Relaxed point defects in MgSiO3 (Pbcn)

Each is one defect in a periodic cell, named by the atoms that it adds and removes. Nearby atoms may have rearranged, and its site needn't be the most stable one. Unless it was free, the lattice is the bulk crystal's, which may come from another functional.

One interstitial Co atom (CoMg16O48Si16, charge +4, atomic moments summing to 2.9 μB), loosely relaxed in r2SCAN:
81
Lattice="0 -8.7259 -5.3179 0 8.7259 -5.3179 9.2639 0 -5.3179" pbc="T T T"
O 8.046 2.14 -13.882
O 8.126 -0.796 -13.703
Si 6.506 -0.797 -13.633
O 7.867 -4.48 -12.183
O 5.989 -0.169 -12.204
O 7.868 4.092 -12.225
Mg 4.538 -2.062 -11.967
Mg 9.252 -0.821 -11.94
O 3.273 -0.284 -11.694
O 5.672 -3.5 -11.062
O 8.146 0.893 -11.077
O 8.071 6.551 -11.053
Si 7.268 -3.461 -11.017
Si 6.519 0.815 -10.998
O 5.691 2.175 -10.999
Si 7.319 5.137 -11.016
O 8.127 -2.148 -10.872
Co 8.124 -6.14 -10.744
O 3.402 -2.261 -10.202
O 1.067 -0.795 -10.211
Si 2.688 -0.84 -10.22
O 3.362 3.405 -10.166
O 7.77 -4.43 -9.706
O 7.927 4.573 -9.558
O 6.039 0.183 -9.531
Mg 4.627 -3.53 -9.288
Mg 9.209 0.734 -9.311
Mg 4.618 2.023 -9.278
Mg 4.634 5.183 -9.28
Mg 9.177 6.466 -9.331
Mg 0.098 0.687 -9.209
O 3.204 0.223 -9.068
O 5.628 -5.271 -8.353
Si 6.582 -0.85 -8.378
O 8.193 -0.807 -8.368
O 5.773 3.51 -8.396
Si 7.224 -5.205 -8.303
O 5.876 -2.276 -8.347
Si 7.377 3.599 -8.346
O 5.75 6.534 -8.33
O 8.309 2.284 -8.247
O 1.146 -2.074 -7.717
O 3.204 -6.536 -7.561
Si 1.993 -3.407 -7.616
Si 2.765 0.775 -7.556
Si 1.918 5.132 -7.56
O 3.528 5.116 -7.555
O 3.588 -3.498 -7.541
O 1.139 0.929 -7.516
O 3.657 2.094 -7.483
O 5.99 -0.242 -6.902
Mg 4.654 3.584 -6.671
Mg 4.524 -5.218 -6.584
Mg 4.671 -2.1 -6.614
Mg 0.063 2.345 -6.538
O 1.4 -4.372 -6.406
O 3.264 -0.275 -6.396
O 1.398 4.111 -6.355
O 5.708 -3.612 -5.716
Si 6.526 0.626 -5.673
O 6.283 2.27 -5.738
O 8.168 0.735 -5.621
O 0.7 -6.31 -5.12
Si 1.79 -5.034 -4.957
O 3.449 -2.268 -4.929
O 1.108 -0.803 -4.899
Si 2.726 -0.85 -4.934
Si 2.003 3.534 -4.924
O 3.618 3.454 -4.906
O 1.161 2.175 -4.766
O 5.919 0.22 -4.223
Mg 0.097 -2.224 -3.933
Mg 4.496 1.987 -3.838
O 1.256 -4.168 -3.683
O 3.297 0.145 -3.72
O 1.473 4.417 -3.615
Mg 0.97 2.701 -2.393
Si 2.69 0.646 -2.262
O 1.083 0.698 -2.253
O 1.196 -2.179 -2.233
Mg 0.048 -0.852 -1.34
